Relaxed point defects in CaHgMo2O8 (I-4)

Each is one defect in a periodic cell, named by the atoms that it adds and removes. Nearby atoms may have rearranged, and its site needn't be the most stable one. Unless it was free, the lattice is the bulk crystal's, which may come from another functional.

O in place of one Ca atom (Ca4Hg5Mo10O41, charge +1, atomic moments summing to 0.9 μB), loosely relaxed in r2SCAN:
60
Lattice="-7.8545 -2.6182 5.6833 -7.8545 -2.6182 -5.6833 2.6182 -7.8545 5.6833" pbc="T T T"
O -6.386 -3.569 -3.84
Hg -8.032 -4.925 -2.879
Mo -5.253 -2.668 -2.838
O -6.194 -6.416 -1.935
O -4.385 -3.907 -1.868
O -9.801 -3.817 -1.786
O -7.042 -3.874 -0.967
O -3.412 -1.313 -1.042
O -8.745 -6.455 -0.888
O -5.662 -9.348 -0.749
Mo -2.601 -2.609 -0.091
Mo -8.06 -7.753 0.047
Ca -5.194 -5.219 0.009
Ca -10.547 -5.147 0.007
Mo -7.841 -2.642 0.045
O -6.586 -7.161 0.78
O -11.771 -7.082 0.84
O -3.854 -3.406 0.872
O -9.167 -8.7 1.048
O -9.067 -3.504 0.994
O -1.449 -1.847 0.968
O -3.8 -8.644 1.23
O -8.952 -6.222 1.716
O -6.546 -4.546 1.837
O -6.712 -9.689 1.925
O -3.632 -6.004 1.921
O -11.847 -4.526 1.85
O -1.207 -4.42 1.948
Hg -5.262 -7.967 2.829
Mo -7.794 -5.348 2.807
Hg -5.228 -2.609 2.81
Mo -7.969 -10.453 2.851
Hg -10.494 -7.863 2.928
Mo -2.47 -5.178 2.936
O -8.647 -4.157 3.739
O -6.953 -6.6 3.801
O -3.374 -3.906 3.787
O -3.43 -9.306 3.88
O -8.77 -9.221 3.863
O -1.585 -6.306 4.068
O 0.832 -6.491 4.618
O -5.983 -4.075 4.563
O -9.604 -6.524 4.689
O -4.303 -6.475 4.657
O -9.867 -11.786 4.758
O -6.042 -9.211 4.822
O -11.374 -9.283 4.868
Ca -7.928 -7.919 5.629
Mo -5.156 -5.223 5.557
Ca -2.582 -7.932 5.662
Mo -10.505 -10.5 5.813
O -9.115 -9.737 6.661
O -3.968 -9.72 6.727
O -6.324 -6.261 6.655
O -1.346 -8.666 7.542
O -6.544 -8.758 7.57
O -3.92 -7.18 7.693
Mo -5.622 -7.355 8.079
Hg -7.866 -10.612 8.499
O -4.865 -8.83 9.709

O in place of one Ca atom (Ca4Hg5Mo10O41, charge -1, atomic moments summing to 0.9 μB), loosely relaxed in r2SCAN:
60
Lattice="-7.8545 -2.6182 5.6833 -7.8545 -2.6182 -5.6833 2.6182 -7.8545 5.6833" pbc="T T T"
O -6.445 -3.449 -3.79
Hg -7.846 -5.182 -2.902
Mo -5.224 -2.631 -2.858
O -6.038 -6.54 -1.948
O -4.395 -3.854 -1.852
O -9.684 -3.944 -1.796
O -3.355 -1.271 -0.995
O -8.64 -6.516 -0.92
O -7.012 -3.855 -0.94
O -6.748 -9.335 -0.199
Ca -10.511 -5.259 -0.012
Ca -5.173 -5.187 -0.03
Mo -2.584 -2.594 -0.048
Mo -7.839 -2.644 0.057
Mo -7.932 -7.642 0.232
O -11.829 -7.046 0.91
O -3.871 -3.36 0.912
O -9.159 -8.668 0.968
O -6.491 -6.945 0.987
O -9.07 -3.539 1.001
O -1.416 -1.874 1.019
O -3.777 -8.63 1.062
O -8.908 -6.246 1.679
O -3.852 -5.983 1.836
O -11.798 -4.503 1.825
O -6.532 -4.417 1.85
O -1.299 -4.489 1.893
O -6.67 -9.633 2.131
Mo -7.752 -5.311 2.785
Mo -2.584 -5.262 2.84
Hg -10.516 -7.88 2.885
Hg -5.158 -7.924 2.854
Hg -5.251 -2.594 2.881
Mo -7.905 -10.507 2.978
O -8.677 -4.188 3.718
O -3.379 -9.234 3.838
O -7.016 -6.581 3.781
O -1.825 -6.54 3.814
O -3.348 -4.001 3.822
O -8.749 -9.266 3.957
O 0.622 -6.191 4.35
O -5.997 -4.126 4.566
O -9.687 -11.772 4.708
O -4.39 -6.553 4.694
O -9.647 -6.543 4.722
O -6.055 -9.279 4.779
O -11.338 -9.221 4.764
Mo -5.218 -5.273 5.633
Mo -10.48 -10.485 5.68
Ca -7.858 -7.864 5.689
Ca -2.589 -7.889 5.673
O -9.204 -9.689 6.646
O -6.475 -6.085 6.603
O -3.958 -9.654 6.67
O -6.463 -8.698 7.459
O -3.937 -7.016 7.489
O -1.271 -8.611 7.577
Hg -7.86 -10.59 8.423
Mo -5.246 -7.806 8.427
O -4.495 -8.994 9.448

O in place of one Hg atom (Ca5Hg4Mo10O41, charge +2), loosely relaxed in r2SCAN:
60
Lattice="-7.8545 -2.6182 5.6833 -7.8545 -2.6182 -5.6833 2.6182 -7.8545 5.6833" pbc="T T T"
O -6.481 -3.47 -3.908
Mo -5.196 -2.659 -2.935
Hg -7.837 -5.239 -2.798
O -9.647 -3.901 -1.888
O -4.282 -3.862 -1.928
O -6.007 -6.663 -1.711
O -7.006 -4.002 -0.935
O -3.421 -1.227 -0.93
O -8.627 -6.62 -0.756
Ca -5.093 -5.155 -0.057
Mo -2.429 -2.455 -0.148
Ca -10.52 -5.235 -0.006
Ca -5.228 -10.342 0.086
Mo -7.792 -2.779 0.099
Mo -7.983 -7.907 0.218
O -3.56 -3.43 0.751
O -9.374 -8.685 0.928
O -3.785 -8.644 0.935
O -11.955 -6.929 0.896
O -1.409 -1.589 0.997
O -6.403 -7.029 1.168
O -8.939 -3.71 1.155
O -3.782 -5.932 1.727
O -6.867 -9.53 1.777
O -11.812 -4.379 1.826
O -9.021 -6.154 1.908
O -1.268 -4.408 1.957
O -6.601 -4.589 2.061
O -6.118 -7.497 2.464
Hg -10.566 -7.887 2.821
Mo -2.664 -5.153 2.801
Mo -7.915 -10.502 2.891
Mo -8.081 -5.011 2.908
Hg -5.242 -2.624 2.891
O -6.885 -6.945 3.368
O -8.845 -3.645 3.722
O -3.349 -9.407 3.823
O -8.59 -9.13 3.844
O -3.547 -3.888 3.76
O -2.012 -6.42 3.857
O -9.044 -6.094 4.556
O -9.56 -11.614 4.668
O -11.216 -9.168 4.699
O -6.518 -4.342 4.667
O -4.638 -6.474 4.837
O -6.036 -9.416 4.909
O 0.652 -6.424 4.854
Ca -2.808 -7.911 5.608
Mo -10.433 -10.426 5.691
Ca -7.758 -7.916 5.773
Mo -5.405 -5.245 5.777
O -3.862 -9.844 6.707
O -9.157 -9.603 6.652
O -6.507 -6.167 6.84
O -1.34 -8.594 7.615
O -4.02 -7.13 7.572
O -6.482 -8.758 7.654
Hg -8.051 -10.331 8.513
Mo -5.252 -7.876 8.602
O -4.425 -9.118 9.576

O in place of one Hg atom (Ca5Hg4Mo10O41, charge -2), loosely relaxed in r2SCAN:
60
Lattice="-7.8545 -2.6182 5.6833 -7.8545 -2.6182 -5.6833 2.6182 -7.8545 5.6833" pbc="T T T"
O -6.49 -3.428 -3.829
Hg -7.853 -5.255 -2.867
Mo -5.198 -2.66 -2.845
O -6.029 -6.604 -1.868
O -9.672 -4.016 -1.919
O -4.378 -3.895 -1.84
O -8.747 -6.642 -1.015
O -6.96 -3.959 -0.998
O -3.381 -1.364 -0.954
Mo -7.902 -7.831 0.012
Ca -10.511 -5.266 -0.015
Ca -5.171 -5.291 0.011
Mo -2.572 -2.637 -0.019
Ca -5.236 -10.402 0.059
Mo -7.715 -2.759 0.071
O -3.785 -8.651 0.878
O -6.726 -6.909 0.909
O -3.826 -3.435 0.94
O -1.308 -1.821 0.922
O -9.165 -8.661 0.975
O -11.87 -6.958 1.086
O -8.974 -3.675 1.067
O -6.549 -4.207 1.67
O -9.228 -6.057 1.843
O -3.784 -5.974 1.826
O -6.705 -9.741 1.852
O -1.338 -4.493 1.88
O -11.805 -4.42 1.884
Mo -7.995 -4.942 2.54
Hg -5.209 -2.632 2.834
Mo -7.862 -10.543 2.869
Hg -10.393 -7.863 2.873
Mo -2.62 -5.236 2.875
O -7.121 -6.133 3.532
O -8.667 -3.808 3.741
O -6.7 -7.381 3.805
O -1.836 -6.537 3.842
O -3.432 -3.938 3.799
O -8.701 -9.351 3.909
O -3.335 -9.339 3.871
O -9.628 -11.791 4.674
O -11.271 -9.203 4.686
O -9.575 -6.512 4.741
O 0.827 -6.455 4.763
O -4.369 -6.305 4.812
O -6.054 -3.917 4.796
O -6.1 -9.545 4.856
Mo -10.42 -10.485 5.611
Ca -7.817 -7.959 5.726
Ca -2.644 -7.838 5.652
Mo -5.252 -5.165 5.776
O -9.164 -9.719 6.623
O -3.917 -9.585 6.609
O -6.527 -6.092 6.649
O -1.267 -8.663 7.523
O -4.009 -7.054 7.531
O -6.474 -8.72 7.574
Mo -5.235 -7.857 8.525
Hg -7.933 -10.433 8.556
O -4.418 -9.075 9.521

O in place of one Hg atom (Ca5Hg4Mo10O41, charge +1, atomic moments summing to 0.9 μB), loosely relaxed in r2SCAN:
60
Lattice="-7.8545 -2.6182 5.6833 -7.8545 -2.6182 -5.6833 2.6182 -7.8545 5.6833" pbc="T T T"
O -6.482 -3.461 -3.889
Mo -5.189 -2.668 -2.924
Hg -7.856 -5.238 -2.79
O -9.651 -3.876 -1.89
O -4.278 -3.878 -1.919
O -6.031 -6.63 -1.745
O -7.009 -3.989 -0.932
O -3.403 -1.24 -0.92
O -8.602 -6.629 -0.717
Ca -5.11 -5.165 -0.051
Mo -2.431 -2.489 -0.144
Ca -10.51 -5.236 -0.012
Ca -5.245 -10.347 0.107
Mo -7.805 -2.746 0.074
Mo -7.95 -7.932 0.237
O -3.569 -3.453 0.764
O -9.367 -8.686 0.94
O -11.944 -6.935 0.918
O -3.804 -8.642 0.962
O -1.369 -1.665 0.983
O -8.965 -3.658 1.129
O -6.4 -7.008 1.155
O -6.911 -9.571 1.72
O -3.793 -5.927 1.741
O -11.807 -4.394 1.835
O -9.024 -6.107 1.907
O -6.606 -4.521 2.026
O -1.258 -4.435 1.958
O -6.056 -7.38 2.484
Mo -2.652 -5.176 2.809
Mo -7.925 -10.483 2.865
Hg -10.533 -7.902 2.86
Mo -8.051 -4.999 2.896
Hg -5.242 -2.615 2.902
O -6.858 -6.838 3.381
O -8.825 -3.652 3.729
O -3.33 -9.408 3.838
O -3.508 -3.911 3.776
O -8.653 -9.188 3.856
O -1.989 -6.449 3.855
O -9.07 -6.125 4.539
O -9.632 -11.71 4.712
O -11.269 -9.204 4.705
O -6.461 -4.313 4.656
O -4.587 -6.478 4.85
O 0.663 -6.412 4.819
O -6.038 -9.378 4.872
Ca -2.776 -7.918 5.63
Mo -10.453 -10.455 5.688
Ca -7.776 -7.928 5.752
Mo -5.374 -5.249 5.77
O -9.178 -9.621 6.64
O -3.888 -9.812 6.693
O -6.519 -6.154 6.802
O -6.484 -8.734 7.627
O -1.361 -8.627 7.615
O -4.023 -7.12 7.574
Hg -8.049 -10.344 8.513
Mo -5.266 -7.863 8.596
O -4.467 -9.113 9.581

O in place of one Hg atom (Ca5Hg4Mo10O41, charge -1, atomic moments summing to 0.9 μB), loosely relaxed in r2SCAN:
60
Lattice="-7.8545 -2.6182 5.6833 -7.8545 -2.6182 -5.6833 2.6182 -7.8545 5.6833" pbc="T T T"
O -6.456 -3.447 -3.833
Hg -7.865 -5.241 -2.865
Mo -5.189 -2.654 -2.841
O -9.672 -3.981 -1.916
O -6.029 -6.642 -1.843
O -4.361 -3.896 -1.848
O -8.756 -6.62 -1.023
O -6.952 -3.968 -0.983
O -3.378 -1.357 -0.988
Mo -7.912 -7.829 -0.018
Ca -10.524 -5.256 -0.041
Ca -5.162 -5.308 -0.004
Mo -7.712 -2.743 0.046
Mo -2.583 -2.643 -0.049
Ca -5.226 -10.395 0.072
O -3.79 -8.665 0.92
O -6.763 -6.905 0.915
O -3.834 -3.424 0.931
O -1.322 -1.826 0.884
O -9.17 -8.627 0.967
O -11.835 -6.985 1.051
O -8.932 -3.688 1.072
O -6.517 -4.296 1.733
O -6.69 -9.75 1.831
O -3.781 -5.987 1.809
O -9.216 -6.032 1.858
O -1.344 -4.476 1.874
O -11.803 -4.411 1.876
Mo -7.994 -4.944 2.513
Mo -7.856 -10.506 2.866
Hg -10.442 -7.905 2.87
Mo -2.635 -5.216 2.858
Hg -5.186 -2.589 2.854
O -6.681 -7.455 3.62
O -7.054 -6.198 3.684
O -8.623 -3.853 3.718
O -3.472 -3.933 3.789
O -3.35 -9.357 3.887
O -8.623 -9.229 3.871
O -1.883 -6.491 3.87
O -9.606 -11.717 4.69
O -11.254 -9.222 4.712
O -9.576 -6.512 4.704
O 0.812 -6.475 4.741
O -6.072 -9.512 4.837
O -4.472 -6.362 4.818
O -6.071 -3.927 4.797
Mo -10.422 -10.473 5.679
Ca -7.813 -7.924 5.749
Ca -2.662 -7.833 5.656
Mo -5.273 -5.167 5.792
O -3.906 -9.632 6.631
O -9.139 -9.683 6.651
O -6.542 -6.088 6.689
O -1.285 -8.613 7.54
O -4.022 -7.075 7.544
O -6.479 -8.747 7.567
Mo -5.247 -7.886 8.535
Hg -7.974 -10.402 8.569
O -4.419 -9.11 9.518

O in place of one Mo atom (Ca5Hg5Mo9O41, charge +2), loosely relaxed in r2SCAN:
60
Lattice="-7.8545 -2.6182 5.6833 -7.8545 -2.6182 -5.6833 2.6182 -7.8545 5.6833" pbc="T T T"
O -6.487 -3.299 -3.967
Mo -5.44 -2.452 -2.867
Hg -7.715 -5.318 -2.799
O -9.469 -4.104 -1.979
O -5.914 -6.674 -1.78
O -4.698 -3.883 -1.772
O -6.124 -3.841 -1.387
O -8.578 -6.582 -0.917
O -3.608 -1.388 -0.949
Mo -7.845 -7.87 0.048
Ca -10.437 -5.281 -0.021
Mo -2.742 -2.621 -0.005
Ca -5.151 -5.389 0.125
O -8.621 -3.269 0.797
O -3.785 -8.647 0.887
O -1.478 -1.8 0.916
O -9.141 -8.627 1.007
O -11.804 -7.078 1.017
O -3.972 -3.409 1.015
O -6.588 -7.09 1.058
O -6.59 -9.779 1.723
O -9.062 -5.876 1.793
O -3.837 -6.063 1.921
O -6.517 -4.441 1.902
O -1.421 -4.418 1.904
O -11.829 -4.495 1.992
Mo -7.641 -10.647 2.806
Hg -10.464 -7.861 2.799
Hg -5.399 -7.788 2.894
Mo -7.843 -5.157 2.852
Mo -2.625 -5.239 2.912
Hg -5.179 -2.641 2.899
O -3.61 -8.987 3.696
O -8.721 -3.887 3.752
O -8.399 -9.231 3.901
O -1.814 -6.463 3.909
O -7.2 -6.429 3.904
O -3.427 -4.012 3.913
O -6.97 -9.273 4.301
O -11.095 -9.197 4.646
O -9.499 -11.729 4.732
O -9.851 -6.499 4.655
O 0.821 -6.473 4.733
O -6.059 -4.01 4.744
O -4.518 -6.507 4.774
Mo -10.357 -10.475 5.658
Ca -2.651 -7.808 5.674
Mo -5.245 -5.223 5.746
O -5.158 -10.44 5.803
Ca -7.939 -7.726 5.811
O -4.337 -9.743 6.52
O -9.128 -9.703 6.691
O -6.51 -6.006 6.753
O -4.036 -7.195 7.48
O -6.57 -8.666 7.584
O -1.268 -8.591 7.678
Mo -5.252 -7.936 8.535
Hg -7.915 -10.452 8.584
O -4.362 -9.186 9.445
Ca -5.235 -10.471 11.266

O in place of one Mo atom (Ca5Hg5Mo9O41, charge +4, atomic moments summing to 1.7 μB), loosely relaxed in r2SCAN:
60
Lattice="-7.8545 -2.6182 5.6833 -7.8545 -2.6182 -5.6833 2.6182 -7.8545 5.6833" pbc="T T T"
O -6.514 -3.352 -3.945
Mo -5.504 -2.224 -3.086
Hg -7.708 -5.418 -2.77
O -9.411 -4.18 -2.019
O -4.698 -3.786 -1.927
O -5.893 -6.583 -1.778
O -5.918 -3.671 -1.396
O -3.673 -1.457 -0.998
O -8.58 -6.617 -0.86
Ca -10.424 -5.299 -0.018
Mo -2.779 -2.621 -0.012
Mo -7.841 -7.901 0.097
O -7.869 -2.635 0.145
Ca -5.168 -5.42 0.17
O -8.738 -3.28 0.839
O -4.018 -3.443 0.928
O -3.644 -8.797 1.026
O -1.602 -1.68 1.018
O -9.128 -8.686 1.053
O -6.571 -7.104 1.088
O -11.814 -7.025 1.057
O -6.593 -9.737 1.715
O -9.075 -5.903 1.831
O -3.785 -6.095 1.893
O -6.56 -4.452 1.923
O -11.781 -4.373 1.916
O -1.441 -4.378 1.898
Mo -7.589 -10.863 2.592
Hg -10.462 -7.867 2.792
Hg -5.379 -7.665 2.91
Mo -7.865 -5.186 2.895
Mo -2.617 -5.235 2.916
Hg -5.22 -2.677 2.925
O -3.678 -8.894 3.664
O -8.369 -9.328 3.794
O -8.747 -3.943 3.821
O -7.194 -6.498 3.906
O -1.789 -6.455 3.901
O -3.443 -4.012 3.899
O -7.125 -9.381 4.283
O -9.428 -11.642 4.697
O -11.092 -9.236 4.694
O -9.846 -6.485 4.682
O 0.836 -6.456 4.736
O -6.07 -4.007 4.747
O -4.509 -6.466 4.82
Mo -10.305 -10.477 5.692
Ca -2.672 -7.791 5.66
Mo -5.244 -5.186 5.784
Ca -7.917 -7.671 5.857
O -4.379 -9.842 6.51
O -9.062 -9.647 6.622
O -6.514 -5.984 6.774
O -4.005 -7.194 7.516
O -1.318 -8.713 7.608
O -6.522 -8.637 7.602
Hg -7.868 -10.416 8.607
Mo -5.225 -7.899 8.578
O -4.35 -9.151 9.498
Ca -5.235 -10.471 11.259

O in place of one Mo atom (Ca5Hg5Mo9O41, charge -2, atomic moments summing to 1.7 μB), loosely relaxed in r2SCAN:
60
Lattice="-7.8545 -2.6182 5.6833 -7.8545 -2.6182 -5.6833 2.6182 -7.8545 5.6833" pbc="T T T"
O -6.713 -3.435 -3.696
Mo -5.25 -2.635 -2.98
Hg -7.892 -5.257 -2.844
O -6.327 -6.866 -2.037
O -4.585 -3.82 -1.854
O -9.656 -3.861 -1.825
O -8.663 -6.589 -1.012
O -3.442 -1.381 -0.851
O -7.095 -3.919 -0.812
Mo -7.73 -7.904 -0.201
Ca -5.265 -5.221 0.009
Mo -2.669 -2.684 0.014
Ca -10.462 -5.187 0.053
O -6.487 -7.108 0.78
O -8.896 -8.649 0.855
O -12.205 -6.494 0.976
O -3.955 -3.437 0.999
O -1.376 -1.922 0.956
O -3.776 -8.773 1.122
O -9.104 -3.279 1.078
O -9.062 -5.958 1.822
O -1.481 -4.518 1.798
O -6.543 -9.741 1.889
O -3.932 -6.028 1.901
O -6.577 -4.484 1.884
O -11.695 -4.32 1.999
Hg -10.593 -7.873 2.832
Mo -7.844 -10.472 2.859
Hg -5.227 -7.897 2.859
Mo -7.822 -5.285 2.876
Mo -2.667 -5.265 2.883
Hg -5.244 -2.664 2.888
O -7.146 -6.69 3.721
O -3.366 -9.28 3.794
O -8.636 -9.189 3.784
O -1.767 -6.49 3.832
O -3.36 -3.955 3.85
O -8.644 -4.097 3.913
O -11.716 -11.827 4.196
O -4.389 -6.46 4.592
O -9.539 -11.719 4.667
O 0.914 -6.692 4.667
O -9.809 -6.596 4.654
O -6.047 -4.238 4.694
O -11.46 -9.231 4.809
O -6.042 -9.181 4.782
Mo -10.601 -10.551 5.599
Ca -7.934 -7.879 5.654
Ca -2.647 -7.762 5.724
Ca -7.773 -2.752 5.694
Mo -5.207 -10.423 5.751
Mo -5.143 -5.343 5.823
O -9.296 -9.702 6.473
O -6.574 -6.098 6.541
O -3.948 -9.588 6.663
O -3.815 -6.304 7.055
O -1.215 -8.618 7.522
O -6.522 -8.47 7.742
O -5.68 -7.751 8.481
Hg -7.868 -10.495 8.59

O in place of one Mo atom (Ca5Hg5Mo9O41, charge -4), loosely relaxed in r2SCAN:
60
Lattice="-7.8545 -2.6182 5.6833 -7.8545 -2.6182 -5.6833 2.6182 -7.8545 5.6833" pbc="T T T"
Ca -7.854 -2.647 -5.652
Hg -7.814 -5.279 -2.848
Mo -5.359 -2.753 -2.7
O -9.763 -4.081 -1.913
O -5.972 -6.84 -1.827
O -4.046 -3.725 -1.775
O -6.519 -4.018 -1.674
O -8.73 -6.625 -1.034
O -3.406 -1.219 -0.952
Ca -5.297 -5.209 -0.187
Mo -2.576 -2.611 -0.182
Mo -7.874 -7.887 -0.104
Ca -10.524 -5.227 -0.012
O -11.716 -7.018 0.827
O -9.539 -3.334 0.789
O -1.35 -1.838 0.83
O -9.133 -8.593 0.914
O -6.629 -7.11 0.864
O -3.75 -3.417 0.854
O -3.986 -8.589 1.058
O -14.099 -6.017 1.55
O -9.095 -5.944 1.822
O -6.635 -4.551 1.77
O -3.961 -5.929 1.857
O -1.329 -4.437 1.868
O -6.437 -9.729 2.01
O -11.932 -4.53 1.98
Hg -10.454 -7.842 2.831
Mo -7.796 -5.31 2.834
Mo -2.664 -5.181 2.791
Hg -5.176 -2.628 2.815
Mo -7.732 -10.435 3.033
Hg -5.212 -7.929 2.973
O -6.997 -6.69 3.691
O -3.492 -3.866 3.7
O -3.442 -9.188 3.842
O -8.741 -9.127 3.816
O -8.541 -4.025 3.824
O -1.99 -6.408 3.855
O -12.329 -11.664 4.133
O -9.438 -6.464 4.641
O -6.012 -4.175 4.647
O 0.693 -6.668 4.746
O -9.665 -11.673 4.841
O -6.519 -9.565 4.818
O -11.314 -9.163 4.778
O -4.501 -6.579 4.842
Mo -10.583 -10.455 5.744
Ca -7.871 -7.916 5.726
O -5.903 -10.496 5.758
Ca -2.659 -7.873 5.849
Mo -5.244 -5.279 5.8
O -6.657 -6.051 6.602
O -9.399 -9.59 6.746
O -3.722 -9.174 7.384
O -4.151 -6.711 7.516
O -6.47 -8.65 7.603
O -1.033 -8.438 7.556
Hg -7.836 -10.573 8.464
Mo -5.085 -8.011 8.47

O in place of one Mo atom (Ca5Hg5Mo9O41, charge +3, atomic moments summing to 0.9 μB), loosely relaxed in r2SCAN:
60
Lattice="-7.8545 -2.6182 5.6833 -7.8545 -2.6182 -5.6833 2.6182 -7.8545 5.6833" pbc="T T T"
O -6.514 -3.361 -3.973
Mo -5.506 -2.272 -3.059
Hg -7.75 -5.403 -2.82
O -9.412 -4.141 -2.011
O -4.711 -3.791 -1.872
O -5.904 -6.578 -1.78
O -6.002 -3.721 -1.42
O -3.646 -1.434 -0.982
O -8.579 -6.612 -0.89
Ca -10.397 -5.273 -0.018
Mo -2.755 -2.626 -0.016
Mo -7.846 -7.899 0.072
Ca -5.156 -5.414 0.172
O -4.005 -3.426 0.945
O -8.728 -3.318 0.874
O -3.668 -8.783 1.026
O -9.144 -8.676 1.018
O -11.814 -7.023 1.045
O -1.572 -1.733 0.995
O -6.574 -7.109 1.062
O -6.608 -9.75 1.671
O -9.065 -5.927 1.821
O -3.805 -6.105 1.908
O -6.517 -4.478 1.934
O -11.8 -4.414 1.941
O -1.435 -4.423 1.885
Mo -7.601 -10.749 2.69
Hg -10.425 -7.884 2.798
Hg -5.412 -7.707 2.914
Mo -2.621 -5.25 2.915
Mo -7.858 -5.176 2.873
Hg -5.231 -2.653 2.891
O -3.671 -8.933 3.671
O -8.745 -3.935 3.81
O -8.323 -9.307 3.858
O -7.195 -6.459 3.908
O -1.809 -6.476 3.907
O -3.424 -4.003 3.888
O -6.961 -9.304 4.248
O -9.464 -11.695 4.727
O -11.087 -9.24 4.702
O -9.857 -6.51 4.664
O 0.829 -6.458 4.718
O -6.059 -3.993 4.738
O -4.511 -6.468 4.811
Ca -7.858 -2.618 5.563
Mo -10.316 -10.492 5.696
Ca -2.691 -7.829 5.68
O -5.264 -10.476 5.847
Ca -7.909 -7.723 5.814
Mo -5.246 -5.181 5.77
O -4.405 -9.777 6.541
O -9.072 -9.685 6.653
O -6.524 -5.982 6.753
O -4.005 -7.147 7.525
O -6.559 -8.586 7.619
O -1.295 -8.651 7.671
Hg -7.851 -10.427 8.581
Mo -5.236 -7.882 8.567
O -4.366 -9.142 9.49

O in place of one Mo atom (Ca5Hg5Mo9O41, charge +1, atomic moments summing to 0.9 μB), loosely relaxed in r2SCAN:
60
Lattice="-7.8545 -2.6182 5.6833 -7.8545 -2.6182 -5.6833 2.6182 -7.8545 5.6833" pbc="T T T"
O -6.478 -3.273 -3.956
Hg -7.692 -5.321 -2.789
Mo -5.427 -2.444 -2.848
O -9.451 -4.124 -1.996
O -5.911 -6.657 -1.794
O -4.604 -3.887 -1.823
O -6.025 -3.786 -1.365
O -3.614 -1.388 -0.963
O -8.585 -6.603 -0.922
Mo -7.859 -7.904 0.034
Ca -10.387 -5.22 -0.007
Mo -2.729 -2.621 -0.03
Ca -5.15 -5.392 0.123
O -7.839 -2.614 0.258
O -3.789 -8.633 0.867
O -1.475 -1.805 0.91
O -9.152 -8.673 0.977
O -6.586 -7.133 1.032
O -11.793 -7.03 0.977
O -3.943 -3.421 0.99
O -8.724 -3.34 0.977
O -6.592 -9.795 1.719
O -9.077 -5.965 1.815
O -3.835 -6.057 1.923
O -6.476 -4.532 1.931
O -1.409 -4.425 1.914
O -11.827 -4.467 1.997
Mo -7.64 -10.66 2.806
Hg -10.464 -7.856 2.778
Mo -7.85 -5.179 2.835
Hg -5.239 -2.64 2.839
Hg -5.401 -7.78 2.893
Mo -2.621 -5.238 2.918
O -3.626 -8.967 3.685
O -8.45 -9.226 3.849
O -8.711 -3.936 3.791
O -1.823 -6.478 3.909
O -7.184 -6.444 3.89
O -3.419 -3.996 3.906
O -7.03 -9.304 4.301
O -11.104 -9.181 4.638
O -9.492 -11.724 4.71
O -9.819 -6.508 4.659
O 0.808 -6.508 4.725
O -6.05 -3.971 4.729
O -4.515 -6.488 4.767
Mo -10.363 -10.471 5.63
Ca -2.711 -7.873 5.682
Mo -5.233 -5.187 5.725
Ca -7.935 -7.72 5.804
O -9.148 -9.686 6.663
O -4.345 -9.725 6.679
O -6.514 -5.952 6.725
O -4.024 -7.113 7.492
O -6.623 -8.568 7.611
O -1.259 -8.615 7.673
Hg -7.862 -10.453 8.53
Mo -5.245 -7.916 8.507
O -4.378 -9.148 9.469
Ca -5.232 -10.468 11.26

O in place of one Mo atom (Ca5Hg5Mo9O41, charge +5, atomic moments summing to 0.9 μB), loosely relaxed in r2SCAN:
60
Lattice="-7.8545 -2.6182 5.6833 -7.8545 -2.6182 -5.6833 2.6182 -7.8545 5.6833" pbc="T T T"
O -6.502 -3.348 -3.943
Mo -5.495 -2.216 -3.099
Hg -7.716 -5.466 -2.748
O -9.378 -4.158 -2.027
O -4.713 -3.808 -1.949
O -5.897 -6.611 -1.75
O -5.909 -3.628 -1.403
O -3.743 -1.494 -1.025
O -8.571 -6.619 -0.831
Mo -2.818 -2.657 -0.06
Ca -10.421 -5.287 -0.014
Mo -7.85 -7.913 0.124
O -7.888 -2.662 0.133
Ca -5.208 -5.431 0.166
O -8.769 -3.289 0.819
O -4.02 -3.495 0.913
O -3.616 -8.833 0.973
O -1.644 -1.733 0.987
O -9.152 -8.707 1.06
O -6.594 -7.116 1.147
O -11.828 -7.022 1.072
O -6.629 -9.778 1.694
O -9.078 -5.908 1.826
O -11.774 -4.38 1.898
O -6.579 -4.427 1.914
O -1.533 -4.436 1.898
O -3.942 -6.197 1.971
Mo -7.613 -10.96 2.514
Hg -10.431 -7.908 2.789
Hg -5.387 -7.664 2.934
Mo -2.696 -5.268 2.927
Mo -7.886 -5.159 2.885
Hg -5.25 -2.688 2.928
O -3.692 -8.845 3.627
O -8.786 -3.92 3.809
O -7.874 -9.37 3.91
O -7.202 -6.433 3.925
O -1.822 -6.435 3.915
O -3.449 -3.997 3.897
O -6.649 -9.032 4.269
O -9.327 -11.542 4.63
O -9.858 -6.5 4.636
O -11.053 -9.206 4.698
O 0.813 -6.458 4.751
O -4.515 -6.443 4.845
O -6.063 -3.984 4.765
Ca -7.856 -2.62 5.568
Mo -10.287 -10.476 5.671
Ca -2.719 -7.806 5.663
Mo -5.266 -5.176 5.811
Ca -7.938 -7.657 5.861
O -4.418 -9.85 6.497
O -9.102 -9.633 6.66
O -6.547 -5.977 6.799
O -4.032 -7.186 7.521
O -1.382 -8.705 7.603
O -6.545 -8.638 7.613
Hg -7.878 -10.413 8.601
Mo -5.238 -7.911 8.581
O -4.335 -9.153 9.496
